Relaxed surfaces of Ag2Te3 (R-3m)

Miller indices refer to the conventional cell with roughly a = 4.2 Å, c = 25.7 Å. A slab's termination, or an adsorbate's site, needn't be the most stable one. Unless it was free, the lattice is the bulk crystal's, which may come from another functional.

A (01-12) slab (10 Ag and 15 Te atoms), relaxed in r2SCAN+rVV10 with the first 13 atoms held:
25
Lattice="4.1675 0 0 0 8.7809 0 0 0 31.1667" pbc="T T F"
Ag 0 7.723 11.405
Te 2.084 5.814 12.112
Ag 0 3.905 12.819
Te 2.084 2.092 13.554
Te 0 8.547 14.142
Ag 2.084 6.734 14.876
Te 0 4.825 15.583
Ag 2.084 2.916 16.29
Te 0 1.103 17.025
Te 2.084 7.558 17.613
Ag 0 5.745 18.347
Te 2.084 3.836 19.054
Ag 0 1.927 19.761
Te 0 1.883 7.344
Ag 2.084 0.155 8.05
Te 0 7.02 8.552
Ag 2.084 5.152 9.179
Te 0 3.366 9.656
Te 2.084 0.804 10.962
Te 2.084 0.065 20.204
Te 0 6.284 21.511
Ag 2.084 4.498 21.988
Te 0 2.63 22.615
Ag 2.084 0.714 23.117
Te 0 7.767 23.823

A (01-15) slab (10 Ag and 15 Te atoms), relaxed in r2SCAN+rVV10 with the first 5 atoms held:
25
Lattice="4.1675 0 0 2.0838 10.3681 0 0 0 26.3825" pbc="T T F"
Te 2.084 1.794 13.079
Ag 2.084 6.137 13.218
Te 4.168 8.173 13.191
Ag 2.084 10.208 13.164
Te 4.168 4.182 13.303
Te 2.406 5.843 7.106
Te 2.071 1.957 7.208
Ag 4.286 3.923 7.344
Te 3.795 8.336 7.366
Ag 6.104 10.333 7.352
Ag 2.102 1.939 10.087
Ag 4.084 8.276 10.205
Te 4.305 3.902 10.342
Te 6.181 10.339 10.409
Te 1.911 6.291 10.454
Te 2.257 10.054 15.929
Te 1.946 2.075 16.04
Te 2.154 6.006 15.973
Ag 4.251 8.069 16.177
Ag 4.15 4.038 16.296
Ag 1.965 2.054 19.039
Ag 2.231 6.012 19.03
Te 4.54 8.01 19.016
Te 4.18 4.019 19.174
Te 3.846 0.133 19.276

A (10-17) slab (24 Ag and 36 Te atoms), relaxed in r2SCAN+rVV10 with the first 26 atoms held:
60
Lattice="8.3351 0 0 -2.0838 11.9262 0 0 0 29.7336" pbc="T T F"
Ag 0 2.235 11.767
Ag 4.168 2.235 11.767
Te 0 5.097 12.311
Te 4.168 5.097 12.311
Ag 0 7.959 12.855
Ag 4.168 7.959 12.855
Te 0 10.75 13.47
Te 4.168 10.75 13.47
Te 2.084 1.992 13.708
Te 6.251 1.992 13.708
Ag 2.084 4.784 14.323
Ag 6.251 4.784 14.323
Te 2.084 7.646 14.867
Te 6.251 7.646 14.867
Ag 2.084 10.507 15.411
Ag 6.251 10.507 15.411
Te 0 1.373 16.025
Te 4.168 1.373 16.025
Te 0 4.541 16.264
Te 4.168 4.541 16.264
Ag 0 7.332 16.878
Ag 4.168 7.332 16.878
Te 0 10.194 17.422
Te 4.168 10.194 17.422
Ag 2.084 1.13 17.967
Ag 6.251 1.13 17.967
Te 6.256 10.6 7.014
Te -0.505 3.898 7.632
Ag 0.405 1.223 7.801
Te 5.141 6.168 7.814
Te 3.609 8.465 8.397
Te -0.233 9.023 8.601
Ag 4.503 11.292 9.076
Ag 0.214 11.583 9.347
Te 6.342 2.359 9.506
Ag 4.048 4.323 9.534
Ag 1.115 5.155 9.516
Te 2.118 2.346 9.803
Ag 6.59 5.612 10.155
Te 1.979 7.606 10.483
Te 6.324 8.343 10.96
Te 2.527 11.48 11.015
Te -1.968 11.364 11.365
Te 1.968 3.927 18.368
Te 5.808 3.811 18.718
Te 2.011 6.948 18.773
Te 6.356 7.685 19.251
Ag 1.745 9.679 19.578
Te -0.034 1.019 19.931
Te 4.076 1.006 20.227
Ag -1.115 10.136 20.218
Ag 4.287 10.969 20.2
Ag -0.214 3.708 20.387
Ag 3.832 3.999 20.657
Te 0.233 6.268 21.133
Te 4.726 6.826 21.337
Ag 1.679 2.142 21.932
Te 3.194 9.123 21.919
Te 0.505 11.393 22.102
Te 2.079 4.691 22.72

A (10-11) slab (16 Ag and 24 Te atoms), relaxed in r2SCAN+rVV10 with the first 18 atoms held:
40
Lattice="8.3351 0 0 -2.0838 8.53 0 0 0 28.6924" pbc="T T F"
Ag 0 7.074 11.454
Ag 4.168 7.074 11.454
Ag 0 1.965 12.182
Ag 4.168 1.965 12.182
Te 2.084 5.716 12.863
Te 6.251 5.716 12.863
Te 2.084 0.509 13.604
Te 6.251 0.509 13.604
Te 0 3.832 14.346
Te 4.168 3.832 14.346
Ag 2.084 7.583 15.027
Ag 6.251 7.583 15.027
Ag 2.084 2.474 15.755
Ag 6.251 2.474 15.755
Te 0 6.225 16.436
Te 4.168 6.225 16.436
Te 0 1.018 17.177
Te 4.168 1.018 17.177
Te 3.885 5.255 6.942
Te 4.019 2.513 7.049
Ag 6.037 1.688 8.627
Ag 2.081 1.581 8.691
Ag 5.511 6.39 8.824
Te -0.314 5.203 9.281
Ag 2.701 5.795 9.316
Te 8.18 0.416 9.71
Te 2.055 8.428 10.092
Te 6.328 3.564 10.769
Te 2.239 3.483 10.913
Te 1.933 4.234 18.211
Te 6.045 4.221 18.184
Ag 4.121 8.12 18.591
Ag -0.024 8.112 18.679
Ag -0.15 2.879 19.537
Ag 4.035 2.859 19.512
Te 6.154 6.485 19.995
Te 2.013 6.436 20.07
Te 1.982 1.549 20.708
Te 6.134 1.453 20.675
Te -0.118 5.412 21.531

A (10-14) slab (20 Ag and 30 Te atoms), relaxed in r2SCAN+rVV10 with the first 24 atoms held:
50
Lattice="8.3351 0 0 0 9.7197 0 0 0 30.0789" pbc="T T F"
Ag 2.084 4.405 11.613
Ag 6.251 4.405 11.613
Ag 0 0.956 12.194
Ag 4.168 0.956 12.194
Te 2.084 6.937 12.94
Te 6.251 6.937 12.94
Te 0 3.574 13.472
Te 4.168 3.574 13.472
Te 2.084 0.211 14.003
Te 6.251 0.211 14.003
Ag 0 6.192 14.749
Ag 4.168 6.192 14.749
Ag 2.084 2.743 15.33
Ag 6.251 2.743 15.33
Te 0 8.724 16.076
Te 4.168 8.724 16.076
Te 2.084 5.361 16.607
Te 6.251 5.361 16.607
Te 0 1.998 17.139
Te 4.168 1.998 17.139
Ag 2.084 7.979 17.885
Ag 6.251 7.979 17.885
Ag 0 4.53 18.466
Ag 4.168 4.53 18.466
Te 0.814 0.422 6.518
Te 7.345 8.06 6.706
Te 1.432 6.444 7.695
Ag 0.008 2.242 8.36
Te 4.293 5.669 8.657
Ag 2.07 8.99 8.711
Ag 6.394 8.927 9.079
Te 0.104 4.761 9.505
Ag 4.131 3.393 10.062
Te 6.34 1.732 10.288
Te 4.11 7.93 10.259
Te 2.167 1.468 10.4
Te 8.266 8.061 11.154
Te 6.32 0.874 18.925
Te 4.084 7.467 19.679
Te 2.141 1.004 19.82
Te 8.246 7.202 19.79
Ag 2.12 5.542 20.017
Te 6.147 4.174 20.574
Ag 8.192 0.007 21
Te 1.959 3.265 21.422
Ag 4.182 9.664 21.367
Ag 6.243 6.693 21.719
Te 4.819 2.491 22.384
Te 7.241 0.875 23.373
Te 5.437 8.512 23.561

A (11-26) slab (24 Ag and 36 Te atoms), relaxed in r2SCAN+rVV10 with the first 22 atoms held:
60
Lattice="9.7197 0 0 -3.5738 13.9874 0 0 0 25.6116" pbc="T T F"
Te 6.146 6.537 10.937
Te 4.359 13.531 10.937
Te 2.783 4.436 11.396
Te 0.996 11.43 11.396
Ag 8.764 2.239 11.664
Ag 6.977 9.233 11.664
Ag 5.315 0.116 12.079
Ag 3.528 7.11 12.079
Te -0.211 4.913 12.347
Te -1.998 11.907 12.347
Te 6.146 2.812 12.806
Te 4.359 9.806 12.806
Te 2.783 0.711 13.265
Te 0.996 7.705 13.265
Ag 6.977 5.508 13.533
Ag 5.19 12.501 13.533
Ag 3.528 3.385 13.948
Ag 1.741 10.378 13.948
Te -0.211 1.188 14.215
Te -1.998 8.181 14.215
Te 4.359 6.081 14.674
Te 2.572 13.074 14.674
Te 0.166 0.19 7.143
Te 2.66 12.166 7.486
Te 0.015 12.942 7.736
Te 4.48 4.945 7.762
Ag 0.97 2.553 8.021
Ag 7.308 0.591 8.222
Ag 5.173 7.515 8.416
Te 1.808 5.042 8.486
Te 6.025 10.082 9.083
Te 7.91 3.146 9.177
Ag -0.976 10.879 9.263
Te 4.591 1.128 9.4
Te 2.595 8.375 9.64
Ag -2.908 12.945 9.589
Ag -1.025 5.747 9.776
Te -0.185 8.336 9.946
Ag 3.453 10.994 10.032
Ag 5.351 3.827 10.254
Te 1.766 1.413 10.568
Te -0.981 11.205 15.043
Ag 5.154 8.791 15.358
Ag 7.052 1.624 15.579
Te 0.97 4.281 15.666
Ag 1.81 6.87 15.835
Te 7.91 4.243 15.971
Ag 0.119 13.66 16.023
Te 5.914 11.49 16.212
Ag 1.761 1.738 16.348
Te 2.595 9.472 16.435
Te 4.48 2.535 16.529
Te -1.023 7.576 17.126
Ag 5.331 5.103 17.195
Ag 3.196 12.026 17.39
Ag -0.185 10.065 17.591
Te 6.025 7.673 17.85
Te -2.804 13.663 17.875
Te 7.845 0.451 18.125
Te 0.619 12.428 18.469
